Relaxed point defects in Ca3Nb4O12F2 (C2/c)

Each is one defect in a periodic cell, named by the atoms that it adds and removes. Nearby atoms may have rearranged, and its site needn't be the most stable one. Unless it was free, the lattice is the bulk crystal's, which may come from another functional.

Ca in place of one O atom (Ca25F16Nb32O95, charge +3, atomic moments summing to 0.9 μB), loosely relaxed in r2SCAN:
168
Lattice="0 -11.436 0 0.0079 -5.718 -10.4821 17.7481 2.859 0.0796" pbc="T T T"
O 1.522 -13.928 -10.411
O 6.084 -11.079 -10.389
F 8.95 -8.509 -10.392
O 1.424 -8.259 -10.391
O 5.948 -5.428 -10.399
F 8.941 -14.288 -10.22
O 3.808 -6.653 -10.002
O 11.518 -6.253 -9.96
O 11.536 -11.922 -9.907
O 16.433 -9.076 -9.934
O 16.413 -3.339 -9.942
O 3.656 -15.107 -9.763
O 3.913 -12.248 -9.802
O 3.634 -9.392 -9.798
Nb 12.697 -13.196 -9.382
Nb 15.287 -10.356 -9.389
Nb 12.733 -7.487 -9.399
Nb 15.272 -4.617 -9.382
Ca 7.674 -12.487 -9.27
Ca 10.465 -4.406 -9.156
Ca 7.308 -4.12 -9.225
Ca 17.727 -12.989 -9.094
Ca 10.294 -9.971 -9.091
Ca 7.505 -7.327 -9.11
Ca 17.713 -7.286 -9.11
Nb 2.473 -13.213 -8.874
Nb 5.03 -10.38 -8.88
Nb 2.395 -7.606 -8.858
Nb 4.468 -5.141 -8.904
O 14.101 -12.208 -8.455
O 13.887 -9.34 -8.475
O 14.111 -6.478 -8.465
O 13.842 -3.628 -8.461
O 1.349 -11.931 -8.311
O 6.242 -9.146 -8.335
O 1.341 -6.243 -8.338
O 16.307 -11.078 -7.896
O 11.706 -8.207 -7.912
F 8.727 -5.405 -7.91
O 16.309 -5.336 -7.898
O 11.593 -2.539 -7.934
O 1.457 -14.674 -7.766
F 8.125 -14.122 -7.751
O 6.017 -11.899 -7.811
F 8.897 -11.311 -7.837
F 8.927 -8.444 -7.753
O 1.458 -8.985 -7.749
O 6.065 -5.761 -7.745
O 11.57 -10.926 -7.31
O 16.438 -8.072 -7.325
O 3.743 -7.739 -7.27
O 11.545 -5.239 -7.294
O 16.419 -2.372 -7.331
O 3.666 -13.552 -7.198
O 3.877 -10.666 -7.181
O 3.805 -4.98 -7.016
Nb 15.283 -12.525 -6.769
Nb 12.745 -9.662 -6.775
Nb 15.295 -6.79 -6.772
Nb 12.715 -3.958 -6.752
Ca 10.248 -12.724 -6.488
Ca 7.595 -9.88 -6.489
Ca 17.72 -9.881 -6.481
Ca 17.712 -4.151 -6.45
Ca 10.28 -7.094 -6.449
Nb 5.04 -12.545 -6.259
Nb 2.472 -9.697 -6.232
Nb 5.039 -6.74 -6.186
Ca 7.579 -4.239 -6.167
Nb 2.39 -3.899 -6.194
O 13.897 -7.795 -5.852
O 13.865 -2.077 -5.858
O 14.123 -10.665 -5.837
O 6.305 -7.968 -5.818
O 14.114 -4.946 -5.839
O 1.339 -10.955 -5.66
O 1.261 -5.193 -5.668
O 6.197 -2.395 -5.722
O 11.709 -8.92 -5.3
O 16.324 -6.07 -5.283
O 11.712 -3.227 -5.271
O 16.312 -0.37 -5.277
F 8.826 -11.402 -5.234
O 6.033 -11.042 -5.198
O 1.501 -8.178 -5.168
F 8.888 -5.748 -5.211
F 9.031 -2.852 -5.201
O 1.449 -13.881 -5.116
F 8.949 -8.592 -5.121
O 6.053 -5.375 -5.019
O 11.536 -11.936 -4.691
O 16.434 -9.075 -4.708
O 11.574 -6.2 -4.687
O 16.413 -3.343 -4.69
O 3.882 -12.212 -4.558
O 3.66 -9.336 -4.602
O 3.906 -6.534 -4.529
O 3.636 -3.66 -4.517
Nb 12.737 -7.476 -4.161
Nb 12.718 -1.76 -4.15
Nb 15.299 -10.36 -4.149
Nb 15.289 -4.638 -4.135
Ca 7.614 -1.518 -3.964
Ca 10.269 -10.065 -3.885
Ca 7.577 -7.212 -3.895
Ca 17.699 -7.289 -3.842
Ca 10.278 -4.365 -3.838
Ca 17.697 -1.552 -3.814
Nb 5.013 -10.361 -3.689
Nb 2.465 -7.509 -3.622
Nb 2.477 -1.77 -3.603
Nb 4.997 -4.632 -3.537
O 13.887 -9.353 -3.239
O 6.187 -9.07 -3.163
O 14.127 -6.487 -3.215
O 13.882 -3.633 -3.231
O 14.114 -0.766 -3.217
O 1.342 -6.229 -3.06
O 6.221 -3.379 -3.079
O 1.35 -11.929 -3.03
O 11.701 -8.209 -2.687
O 16.324 -5.362 -2.656
O 11.706 -2.491 -2.657
O 16.32 0.357 -2.656
O 6.129 -11.81 -2.598
O 1.472 -8.986 -2.557
F 8.832 -5.738 -2.623
F 8.939 -2.843 -2.581
F 8.886 -0.058 -2.646
F 8.929 -8.567 -2.487
O 1.47 -3.254 -2.521
O 6.055 -6.17 -2.445
O 16.414 -8.094 -2.075
O 11.561 -5.224 -2.065
O 16.419 -2.371 -2.054
O 11.539 0.512 -2.065
O 3.9 -10.69 -1.979
O 3.702 -2.163 -1.986
O 3.691 -7.853 -1.919
O 3.894 -5.013 -1.877
Ca 7.516 -10.042 -1.615
Nb 12.729 -9.661 -1.565
Nb 15.28 -6.806 -1.515
Nb 12.732 -3.953 -1.538
Nb 15.28 -1.079 -1.519
Ca 10.269 -7.064 -1.266
Ca 7.598 -4.19 -1.319
Ca 10.226 -1.369 -1.268
Ca 17.719 -4.183 -1.214
Ca 17.714 1.551 -1.218
Nb 2.471 -9.675 -1.062
Nb 5.141 -1.159 -1.136
Nb 5.099 -6.915 -0.956
Nb 2.45 -3.987 -1.02
O 13.876 -7.782 -0.584
O 14.124 -4.947 -0.601
O 13.888 -2.081 -0.596
O 14.097 0.781 -0.591
O 1.342 -10.934 -0.451
O 1.319 -5.258 -0.452
O 6.287 -2.392 -0.484
O 6.29 -8.164 -0.233
O 11.696 -8.902 -0.089
F 8.973 -5.532 -0.059
O 16.324 -6.075 -0.038
O 11.719 -3.221 -0.05
O 16.292 -0.348 -0.026
F 8.681 0.16 0.034

Ca in place of one O atom (Ca25F16Nb32O95, charge +1, atomic moments summing to 0.9 μB), loosely relaxed in r2SCAN:
168
Lattice="0 -11.436 0 0.0079 -5.718 -10.4821 17.7481 2.859 0.0796" pbc="T T T"
O 1.486 -13.925 -10.388
O 6.117 -11.1 -10.359
F 8.964 -8.502 -10.4
O 1.502 -8.253 -10.341
F 8.958 -14.263 -10.2
O 3.785 -6.668 -10.171
O 11.526 -6.252 -9.971
O 11.532 -11.925 -9.917
O 16.444 -9.074 -9.942
O 16.416 -3.348 -9.945
O 3.924 -12.253 -9.781
O 3.543 -15.192 -9.67
O 3.675 -9.372 -9.732
Nb 12.698 -13.197 -9.394
Nb 15.303 -10.351 -9.392
Nb 12.736 -7.493 -9.411
Nb 15.273 -4.619 -9.384
Ca 7.664 -12.482 -9.277
Ca 7.297 -4.132 -9.255
Ca 0.026 -15.874 -9.171
Ca 0.043 -10.107 -9.187
Ca 10.459 -4.407 -9.162
Ca 10.292 -9.969 -9.1
Ca 7.505 -7.333 -9.115
Nb 2.477 -13.236 -8.879
Nb 5.033 -10.403 -8.862
Nb 4.474 -5.313 -8.875
Nb 2.591 -7.503 -8.725
O 14.091 -12.214 -8.457
O 13.881 -9.344 -8.484
O 14.105 -6.486 -8.475
O 13.836 -3.628 -8.472
O 6.251 -9.149 -8.36
O 1.358 -11.932 -8.323
O 1.358 -6.233 -8.326
O 16.284 -11.053 -7.87
O 11.699 -8.215 -7.929
F 8.783 -5.38 -7.918
O 16.276 -5.313 -7.873
O 11.588 -2.544 -7.947
F 8.044 -14.135 -7.767
O 6.042 -11.904 -7.79
F 8.899 -11.305 -7.848
F 8.941 -8.444 -7.767
O 6.154 -5.67 -7.788
O 1.407 -14.643 -7.734
O 1.408 -8.941 -7.698
O 11.568 -10.928 -7.311
O 16.438 -8.065 -7.345
O 11.565 -5.247 -7.3
O 16.422 -2.366 -7.329
O 3.64 -13.538 -7.175
O 3.88 -10.702 -7.17
O 3.568 -7.917 -6.954
O 3.903 -4.855 -6.938
Nb 15.289 -12.521 -6.769
Nb 12.747 -9.659 -6.783
Nb 15.301 -6.793 -6.776
Nb 12.718 -3.953 -6.758
Ca 0.017 -12.722 -6.562
Ca 10.24 -12.713 -6.487
Ca 7.561 -9.844 -6.49
Ca 10.271 -7.092 -6.453
Ca 0.033 -7.04 -6.549
Nb 5.03 -12.542 -6.262
Nb 2.454 -9.69 -6.261
Nb 4.999 -6.678 -6.288
Ca 7.52 -4.26 -6.193
Nb 2.395 -3.896 -6.208
O 6.33 -7.9 -5.961
O 13.881 -7.794 -5.868
O 13.857 -2.072 -5.864
O 14.114 -10.657 -5.835
O 14.108 -4.94 -5.839
O 1.311 -10.967 -5.663
O 1.287 -5.219 -5.683
O 6.184 -2.391 -5.706
O 11.697 -8.915 -5.314
O 16.294 -6.106 -5.257
O 11.706 -3.223 -5.279
O 16.292 -0.391 -5.252
F 8.827 -11.39 -5.245
O 6.03 -11.035 -5.215
F 8.889 -5.727 -5.233
F 9.015 -2.857 -5.23
O 1.424 -13.91 -5.095
F 8.948 -8.576 -5.126
O 1.408 -8.246 -5.069
O 6.043 -5.398 -4.979
O 11.53 -11.936 -4.694
O 16.431 -9.073 -4.711
O 11.568 -6.201 -4.689
O 16.431 -3.362 -4.704
O 3.879 -12.196 -4.566
O 3.605 -9.356 -4.558
O 3.871 -6.517 -4.514
O 3.608 -3.641 -4.485
Nb 12.738 -7.476 -4.168
Nb 12.719 -1.759 -4.156
Nb 15.31 -10.358 -4.145
Nb 15.302 -4.644 -4.139
Ca 7.494 -7.187 -3.966
Ca 7.595 -1.533 -3.985
Ca 0.03 -10.133 -3.91
Ca 10.254 -10.05 -3.886
Ca 0.008 -4.421 -3.904
Ca 10.261 -4.367 -3.852
Nb 4.992 -10.353 -3.713
Nb 2.466 -7.516 -3.625
Nb 2.488 -1.777 -3.611
Nb 4.966 -4.642 -3.528
O 13.879 -9.351 -3.249
O 6.187 -9.06 -3.21
O 14.12 -6.495 -3.215
O 13.879 -3.636 -3.244
O 14.107 -0.771 -3.215
O 1.344 -6.222 -3.059
O 6.233 -3.403 -3.104
O 1.358 -11.938 -3.025
O 11.694 -8.212 -2.698
O 11.704 -2.492 -2.666
F 8.887 -0.072 -2.664
O 6.142 -11.79 -2.64
F 8.833 -5.757 -2.649
O 16.308 -5.345 -2.633
F 8.945 -2.856 -2.589
O 16.308 0.38 -2.632
O 1.47 -8.958 -2.468
F 8.917 -8.588 -2.492
O 1.45 -3.229 -2.492
O 6.078 -6.158 -2.419
O 16.426 -8.094 -2.073
O 11.554 -5.224 -2.073
O 16.426 -2.364 -2.07
O 3.742 -2.185 -2.06
O 11.539 0.511 -2.075
O 3.907 -10.688 -1.992
O 3.701 -7.856 -1.898
O 3.919 -4.978 -1.82
Ca 7.484 -10.07 -1.647
Nb 12.731 -9.662 -1.573
Nb 12.736 -3.958 -1.551
Nb 15.297 -6.81 -1.515
Nb 15.293 -1.077 -1.521
Ca 10.242 -7.076 -1.28
Ca 0.027 -7.037 -1.302
Ca 7.566 -4.212 -1.347
Ca 10.219 -1.371 -1.277
Ca 0.045 -1.338 -1.264
Nb 5.156 -1.155 -1.165
Nb 2.504 -9.7 -1.003
Nb 5.092 -6.902 -0.957
Nb 2.437 -3.909 -0.962
O 13.873 -7.781 -0.595
O 14.119 -4.941 -0.602
O 13.888 -2.082 -0.61
O 14.091 0.781 -0.596
O 1.326 -10.946 -0.462
O 1.335 -5.242 -0.455
O 6.31 -2.391 -0.507
O 6.27 -8.166 -0.234
O 11.696 -8.901 -0.102
F 8.969 -5.528 -0.07
O 11.721 -3.223 -0.063
O 16.308 -6.096 -0.011
O 16.29 -0.361 -0.011
F 8.709 0.173 0.008
O 5.957 0.287 0.016

Nb in place of one F atom (Ca24F15Nb33O96, charge +2), loosely relaxed in r2SCAN:
168
Lattice="0 -11.436 0 0.0079 -5.718 -10.4821 17.7481 2.859 0.0796" pbc="T T T"
O 1.465 -13.936 -10.38
F 8.9 -8.484 -10.385
O 1.464 -8.205 -10.375
O 6.063 -11.071 -10.323
O 6.098 -5.436 -10.283
O 16.434 -9.074 -9.958
O 11.461 -6.172 -10.024
O 16.424 -3.369 -9.941
O 3.662 -15.084 -9.802
O 3.875 -12.213 -9.78
O 11.576 -11.787 -9.821
O 3.646 -9.354 -9.79
O 3.884 -6.508 -9.8
Nb 12.682 -13.149 -9.351
Nb 15.308 -10.357 -9.397
Nb 12.695 -7.41 -9.443
Nb 15.288 -4.65 -9.369
Ca 7.45 -12.812 -9.151
Ca 17.752 -13.001 -9.103
Ca 10.203 -9.968 -9.065
Ca 17.733 -7.275 -9.08
Ca 7.466 -7.278 -9.041
Nb 2.46 -13.219 -8.87
Nb 2.474 -7.496 -8.871
Nb 5.017 -10.345 -8.839
Nb 5.032 -4.636 -8.835
Ca 10.413 -4.362 -8.846
O 13.863 -9.326 -8.539
O 13.874 -3.626 -8.472
O 14.092 -12.177 -8.438
O 14.084 -6.49 -8.442
O 6.203 -14.789 -8.345
O 1.322 -11.942 -8.31
O 6.203 -9.095 -8.281
O 1.34 -6.214 -8.314
F 8.914 -14.245 -8.097
O 11.681 -8.17 -7.986
F 8.788 -11.394 -7.869
O 16.314 -11.069 -7.898
F 8.872 -5.762 -7.936
O 16.304 -5.379 -7.88
O 11.707 -2.527 -7.86
O 1.452 -14.684 -7.758
O 1.448 -8.953 -7.758
O 6.031 -11.808 -7.712
F 8.903 -8.557 -7.68
O 6.072 -6.058 -7.682
O 11.494 -10.857 -7.286
O 16.392 -8.117 -7.335
O 16.439 -2.368 -7.331
O 3.634 -13.537 -7.176
O 3.861 -10.669 -7.157
O 3.653 -7.806 -7.176
O 11.635 -5.282 -7.212
O 3.88 -4.946 -7.157
Nb 12.763 -9.641 -6.859
Nb 15.307 -12.52 -6.773
Nb 15.28 -6.827 -6.744
Nb 12.807 -3.969 -6.73
Ca 10.146 -12.817 -6.633
Ca 0.005 -7.037 -6.559
Ca 7.525 -4.26 -6.586
Ca 7.502 -9.94 -6.478
Ca 17.741 -9.888 -6.462
Ca 10.24 -7.109 -6.449
Nb 2.445 -9.664 -6.256
Nb 5.023 -12.56 -6.232
Nb 5.027 -6.812 -6.214
Nb 2.455 -3.949 -6.249
O 14.099 -10.66 -5.881
O 13.924 -2.129 -5.862
O 13.86 -7.784 -5.813
O 14.18 -4.973 -5.825
O 1.313 -10.942 -5.685
O 6.234 -8.055 -5.703
O 1.327 -5.232 -5.685
O 6.208 -2.391 -5.72
O 11.684 -8.874 -5.412
F 8.763 -11.545 -5.278
O 16.326 -6.126 -5.256
F 8.819 -5.725 -5.284
F 8.94 -2.912 -5.311
O 16.298 -0.369 -5.272
O 11.789 -3.325 -5.237
O 1.45 -13.928 -5.131
O 6.054 -11.114 -5.101
O 1.463 -8.195 -5.136
O 6.07 -5.35 -5.085
F 8.895 -8.654 -4.951
O 11.547 -12.082 -4.917
O 16.407 -9.075 -4.719
O 16.456 -3.386 -4.691
O 3.644 -9.356 -4.568
O 11.491 -6.273 -4.586
O 3.643 -3.637 -4.553
O 3.877 -12.224 -4.533
O 3.887 -6.499 -4.526
Ca 10.353 -10.284 -4.331
Nb 15.26 -10.347 -4.157
Nb 12.751 -1.78 -4.189
Nb 12.65 -7.573 -4.111
Nb 15.324 -4.666 -4.132
Ca 7.504 -1.545 -3.954
Ca 7.516 -7.142 -3.909
Ca 10.207 -4.354 -3.938
Ca 17.741 -7.303 -3.826
Ca 17.74 -1.558 -3.849
Nb 5.009 -10.363 -3.65
Nb 2.461 -7.498 -3.624
Nb 5.035 -4.617 -3.61
Nb 2.457 -1.794 -3.622
O 13.811 -9.356 -3.309
O 14.132 -0.772 -3.262
O 6.201 -9.076 -3.158
O 14.061 -6.52 -3.168
O 13.931 -3.621 -3.229
O 1.328 -11.947 -3.06
O 1.329 -6.218 -3.06
O 6.208 -3.349 -3.071
O 11.387 -8.411 -2.729
O 11.73 -2.48 -2.707
F 8.946 -11.208 -2.569
F 8.839 -5.682 -2.632
O 16.322 -5.391 -2.633
F 8.908 -2.812 -2.599
O 16.28 0.39 -2.642
O 6.096 -11.801 -2.461
O 1.473 -8.969 -2.52
O 6.062 -6.067 -2.466
O 1.45 -3.248 -2.51
O 11.626 0.392 -2.337
O 16.374 -8.123 -2.084
O 11.584 -5.117 -2.133
O 16.417 -2.361 -2.077
O 3.918 -10.657 -1.917
O 3.655 -7.806 -1.926
O 3.881 -4.946 -1.909
O 3.652 -2.1 -1.935
F 8.813 -8.362 -1.615
Nb 10.386 -9.863 -1.461
Nb 12.851 -9.543 -1.465
Nb 15.264 -6.814 -1.536
Nb 12.787 -3.894 -1.547
Nb 15.29 -1.064 -1.535
Ca 7.194 -9.965 -1.33
Ca 0.002 -7.028 -1.303
Ca 7.516 -4.214 -1.285
Ca 10.28 -1.572 -1.284
Ca 10.371 -6.72 -1.231
Ca 17.736 1.54 -1.216
Nb 2.476 -9.673 -1.008
Nb 5.022 -6.795 -0.993
Nb 2.454 -3.953 -1
Nb 5.043 -1.133 -0.989
O 14.111 -4.948 -0.605
O 13.86 -2.084 -0.631
O 1.334 -10.951 -0.46
O 13.845 -7.797 -0.546
O 14.057 0.687 -0.497
O 6.219 -8.054 -0.439
O 1.322 -5.232 -0.437
O 6.209 -2.395 -0.434
O 11.456 -8.657 -0.063
O 11.663 -3.164 -0.101
F 9.005 0.761 -0.052
O 16.282 -6.099 -0.023
F 8.833 -5.661 0.027
O 16.31 -0.372 -0.034

Nb in place of one F atom (Ca24F15Nb33O96, charge +4), loosely relaxed in r2SCAN:
168
Lattice="0 -11.436 0 0.0079 -5.718 -10.4821 17.7481 2.859 0.0796" pbc="T T T"
O 1.446 -13.959 -10.37
F 8.907 -8.477 -10.378
O 1.446 -8.226 -10.36
O 6.053 -11.068 -10.331
O 6.111 -5.432 -10.293
O 16.435 -9.082 -9.976
O 11.443 -6.223 -9.953
O 11.528 -11.983 -9.884
O 16.417 -3.384 -9.944
O 3.661 -15.078 -9.814
O 3.875 -12.215 -9.791
O 3.635 -9.349 -9.797
O 3.887 -6.502 -9.816
Nb 15.303 -10.341 -9.391
Nb 12.696 -7.442 -9.398
Nb 15.307 -4.669 -9.354
Nb 12.732 -13.215 -9.312
Ca 0.046 -15.869 -9.187
Ca 0.028 -10.137 -9.176
Ca 7.432 -12.821 -9.131
Ca 10.182 -9.998 -9.057
Ca 7.425 -7.319 -9.031
Nb 2.459 -13.219 -8.885
Nb 2.484 -7.496 -8.883
Nb 5.032 -4.637 -8.851
Nb 4.998 -10.355 -8.85
Ca 10.382 -4.426 -8.745
O 13.863 -9.337 -8.505
O 13.872 -3.638 -8.481
O 6.196 -14.784 -8.364
O 14.056 -12.194 -8.418
O 14.094 -6.497 -8.434
O 1.327 -11.934 -8.328
O 6.179 -9.105 -8.286
O 1.354 -6.207 -8.33
F 8.908 -14.266 -8.072
F 8.85 -5.831 -7.955
F 8.797 -11.425 -7.865
O 16.269 -11.049 -7.866
O 11.686 -8.198 -7.929
O 11.709 -2.562 -7.855
O 16.309 -5.361 -7.847
O 1.428 -14.661 -7.746
O 6.027 -11.799 -7.708
O 1.433 -8.934 -7.746
F 8.898 -8.61 -7.684
O 6.064 -6.051 -7.69
O 11.491 -10.887 -7.282
O 16.413 -8.113 -7.337
O 16.451 -2.361 -7.336
O 3.62 -13.542 -7.191
O 3.847 -10.681 -7.167
O 3.646 -7.811 -7.186
O 11.657 -5.318 -7.156
O 3.877 -4.945 -7.171
Nb 15.329 -12.523 -6.757
Nb 12.748 -9.665 -6.835
Nb 15.324 -6.813 -6.747
Nb 12.819 -3.989 -6.714
Ca 10.132 -12.853 -6.636
Ca 0.039 -12.747 -6.557
Ca 0.065 -7.03 -6.565
Ca 7.486 -4.266 -6.599
Ca 7.455 -9.965 -6.501
Ca 10.188 -7.146 -6.446
Nb 2.443 -9.667 -6.263
Nb 2.463 -3.945 -6.263
Nb 5.001 -12.562 -6.245
Nb 5.018 -6.814 -6.227
O 13.938 -2.133 -5.864
O 14.092 -10.659 -5.839
O 13.846 -7.757 -5.831
O 14.193 -4.973 -5.797
O 1.315 -10.95 -5.693
O 6.231 -8.058 -5.729
O 1.344 -5.24 -5.702
O 6.174 -2.41 -5.743
F 8.732 -11.585 -5.277
O 11.716 -8.919 -5.326
F 8.817 -5.72 -5.307
F 8.917 -2.918 -5.326
O 16.314 -6.15 -5.216
O 11.804 -3.33 -5.224
O 16.299 -0.386 -5.231
O 1.435 -13.946 -5.117
O 6.048 -11.134 -5.101
O 1.45 -8.217 -5.116
O 6.067 -5.362 -5.089
F 8.906 -8.658 -4.964
O 11.543 -12.094 -4.883
O 16.422 -9.084 -4.709
O 16.494 -3.386 -4.703
O 3.642 -9.354 -4.579
O 11.472 -6.277 -4.606
O 3.634 -3.636 -4.562
O 3.869 -12.224 -4.544
O 3.886 -6.501 -4.537
Ca 10.302 -10.34 -4.416
Nb 15.302 -10.37 -4.162
Nb 12.713 -7.501 -4.188
Nb 12.77 -1.792 -4.188
Nb 15.352 -4.641 -4.13
Ca 10.165 -4.312 -3.977
Ca 7.437 -1.576 -3.985
Ca 0.037 -10.158 -3.903
Ca 7.481 -7.127 -3.947
Ca 0.059 -4.429 -3.935
Nb 5.006 -10.361 -3.663
Nb 2.474 -7.504 -3.627
Nb 5.022 -4.622 -3.623
Nb 2.459 -1.793 -3.627
O 13.819 -9.303 -3.284
O 6.191 -9.064 -3.181
O 14.03 -6.518 -3.159
O 13.962 -3.595 -3.218
O 14.109 -0.74 -3.231
O 1.333 -11.939 -3.065
O 1.349 -6.214 -3.067
O 6.19 -3.348 -3.08
F 8.785 -5.583 -2.671
O 11.771 -2.431 -2.671
O 11.451 -8.292 -2.613
O 16.293 -5.38 -2.596
F 8.909 -2.727 -2.607
O 16.251 0.424 -2.601
O 6.12 -11.783 -2.462
F 9.024 -10.973 -2.538
O 1.462 -8.951 -2.501
O 6.055 -6.064 -2.478
O 1.436 -3.227 -2.493
O 11.585 -5.055 -2.194
O 11.566 0.397 -2.208
O 16.382 -8.101 -2.068
O 16.436 -2.359 -2.101
O 3.924 -10.66 -1.93
F 8.858 -8.3 -1.874
O 3.661 -7.814 -1.929
O 3.879 -4.949 -1.919
O 3.653 -2.099 -1.943
Nb 10.409 -9.673 -1.493
Nb 12.94 -9.58 -1.535
Nb 15.283 -6.801 -1.51
Nb 12.803 -3.879 -1.543
Nb 15.296 -1.096 -1.536
Ca 7.165 -9.922 -1.341
Ca 0.047 -7.027 -1.313
Ca 10.29 -6.552 -1.326
Ca 7.477 -4.169 -1.286
Ca 0.027 -1.319 -1.295
Ca 10.297 -1.576 -1.244
Nb 2.486 -9.678 -1.014
Nb 5.028 -6.79 -1.004
Nb 2.461 -3.953 -1.007
Nb 5.043 -1.121 -1.005
O 13.803 -7.858 -0.587
O 14.093 -4.969 -0.585
O 13.864 -2.088 -0.609
O 1.346 -10.962 -0.469
O 6.255 -8.029 -0.454
O 1.332 -5.24 -0.451
O 14.016 0.681 -0.485
O 6.199 -2.387 -0.438
O 11.681 -3.205 -0.068
F 9.053 1.054 -0.06
O 11.525 -9.019 0.018
O 16.251 -6.139 0.026
F 8.807 -5.624 0.021
O 16.275 -0.391 -0.015

Nb in place of one F atom (Ca24F15Nb33O96, charge +6), loosely relaxed in r2SCAN:
168
Lattice="0 -11.436 0 0.0079 -5.718 -10.4821 17.7481 2.859 0.0796" pbc="T T T"
O 1.429 -13.995 -10.359
F 8.899 -8.497 -10.359
O 6.045 -11.075 -10.336
O 1.43 -8.251 -10.349
O 6.12 -5.458 -10.288
O 16.439 -9.1 -9.991
O 11.509 -12.028 -9.903
O 11.463 -6.23 -9.941
O 16.42 -3.406 -9.945
O 3.658 -15.082 -9.824
O 3.865 -12.218 -9.804
O 3.629 -9.349 -9.804
O 3.885 -6.507 -9.832
Nb 15.298 -10.333 -9.383
Nb 12.694 -7.464 -9.358
Nb 12.72 -13.222 -9.28
Nb 15.366 -4.694 -9.285
Ca 0.088 -15.877 -9.2
Ca 0.077 -10.158 -9.186
Ca 7.422 -12.834 -9.13
Ca 10.156 -10.008 -9.028
Ca 7.379 -7.346 -9.032
Nb 2.466 -13.234 -8.899
Nb 4.985 -10.37 -8.859
Nb 2.492 -7.505 -8.894
Nb 5.028 -4.649 -8.86
Ca 10.36 -4.457 -8.721
O 13.859 -9.34 -8.48
O 13.845 -3.661 -8.529
O 6.188 -14.789 -8.386
O 14.038 -12.201 -8.421
O 14.118 -6.491 -8.441
O 1.337 -11.941 -8.348
O 6.159 -9.119 -8.287
O 1.366 -6.207 -8.345
F 8.914 -14.281 -8.06
F 8.85 -5.875 -8.01
O 11.694 -8.196 -7.876
O 11.688 -2.57 -7.863
F 8.799 -11.445 -7.85
O 16.242 -11.044 -7.849
O 16.338 -5.342 -7.783
O 1.409 -14.654 -7.734
O 6.024 -11.806 -7.713
O 1.423 -8.929 -7.737
F 8.889 -8.637 -7.67
O 6.065 -6.048 -7.689
O 16.437 -2.391 -7.374
O 11.493 -10.897 -7.258
O 16.424 -8.119 -7.344
O 3.611 -13.56 -7.205
O 3.838 -10.699 -7.175
O 3.639 -7.822 -7.196
O 3.875 -4.954 -7.183
O 11.65 -5.308 -7.128
Nb 15.342 -12.546 -6.784
Nb 12.753 -9.681 -6.807
Nb 15.348 -6.824 -6.744
Nb 12.815 -3.981 -6.708
Ca 10.107 -12.857 -6.616
Ca 0.087 -12.76 -6.584
Ca 0.139 -7.023 -6.561
Ca 7.449 -4.262 -6.615
Ca 7.419 -9.983 -6.514
Ca 10.133 -7.15 -6.457
Nb 4.99 -12.573 -6.259
Nb 2.443 -9.679 -6.271
Nb 2.472 -3.946 -6.273
Nb 5.01 -6.821 -6.239
O 13.831 -7.738 -5.854
O 13.939 -2.127 -5.881
O 14.103 -10.676 -5.819
O 14.186 -4.967 -5.795
O 6.151 -2.432 -5.759
O 1.315 -10.967 -5.703
O 6.227 -8.065 -5.748
O 1.363 -5.251 -5.709
F 8.805 -5.701 -5.344
F 8.895 -2.909 -5.339
F 8.714 -11.593 -5.25
O 11.759 -8.959 -5.248
O 16.273 -6.188 -5.172
O 11.818 -3.315 -5.202
O 16.338 -0.436 -5.239
O 1.423 -13.964 -5.108
O 6.046 -11.159 -5.108
O 1.435 -8.252 -5.098
O 6.062 -5.373 -5.095
F 8.919 -8.623 -4.954
O 11.536 -12.071 -4.825
O 16.443 -9.112 -4.715
O 16.501 -3.388 -4.732
O 3.862 -12.228 -4.556
O 3.639 -9.36 -4.59
O 11.437 -6.281 -4.612
O 3.627 -3.637 -4.57
O 3.885 -6.512 -4.546
Ca 10.254 -10.326 -4.44
Nb 15.395 -10.462 -4.204
Nb 12.722 -7.461 -4.247
Nb 15.352 -4.62 -4.157
Nb 12.783 -1.774 -4.183
Ca 7.442 -7.109 -3.977
Ca 10.117 -4.296 -4.021
Ca 7.393 -1.605 -3.999
Ca 0.067 -10.174 -3.908
Ca 0.128 -4.453 -3.934
Nb 5.003 -10.374 -3.683
Nb 2.489 -7.524 -3.632
Nb 5.014 -4.629 -3.634
Nb 2.46 -1.796 -3.634
O 13.858 -9.306 -3.284
O 6.191 -9.071 -3.213
O 13.984 -3.574 -3.211
O 14.12 -0.715 -3.2
O 1.333 -11.941 -3.069
O 13.977 -6.521 -3.128
O 1.368 -6.226 -3.076
O 6.18 -3.357 -3.085
F 8.755 -5.55 -2.702
O 16.287 -5.371 -2.59
F 8.925 -2.697 -2.611
O 11.839 -2.314 -2.604
O 16.268 0.408 -2.578
O 6.13 -11.784 -2.466
O 1.448 -8.952 -2.488
O 11.397 -8.257 -2.536
O 6.05 -6.066 -2.484
O 1.428 -3.217 -2.482
F 9.078 -10.865 -2.446
O 11.569 -4.947 -2.237
O 16.324 -8.11 -2.054
O 16.473 -2.392 -2.116
O 11.597 0.651 -2.11
O 3.65 -2.109 -1.953
O 3.937 -10.667 -1.938
F 8.83 -8.242 -1.873
O 3.658 -7.832 -1.935
O 3.876 -4.958 -1.929
Nb 13.186 -9.552 -1.564
Nb 10.373 -9.521 -1.475
Nb 15.315 -6.727 -1.53
Nb 12.821 -3.84 -1.534
Nb 15.338 -1.144 -1.532
Ca 10.271 -6.414 -1.353
Ca 7.073 -9.907 -1.337
Ca 0.104 -7.035 -1.317
Ca 7.442 -4.17 -1.289
Ca 0.062 -1.325 -1.296
Ca 10.282 -1.62 -1.182
Nb 2.494 -9.692 -1.023
Nb 5.019 -6.787 -1.014
Nb 2.469 -3.956 -1.013
Nb 5.041 -1.131 -1.018
O 13.714 -7.905 -0.641
O 14.075 -4.981 -0.574
O 13.888 -2.082 -0.58
O 14.104 0.691 -0.559
O 1.355 -10.98 -0.482
O 6.246 -8.021 -0.455
O 1.344 -5.253 -0.465
O 6.189 -2.4 -0.446
F 9.008 1.323 -0.061
O 11.502 -9.094 -0.034
F 8.796 -5.6 0.031
O 11.695 -3.212 -0.033
O 16.255 -0.417 0.023
O 16.212 -6.178 0.067
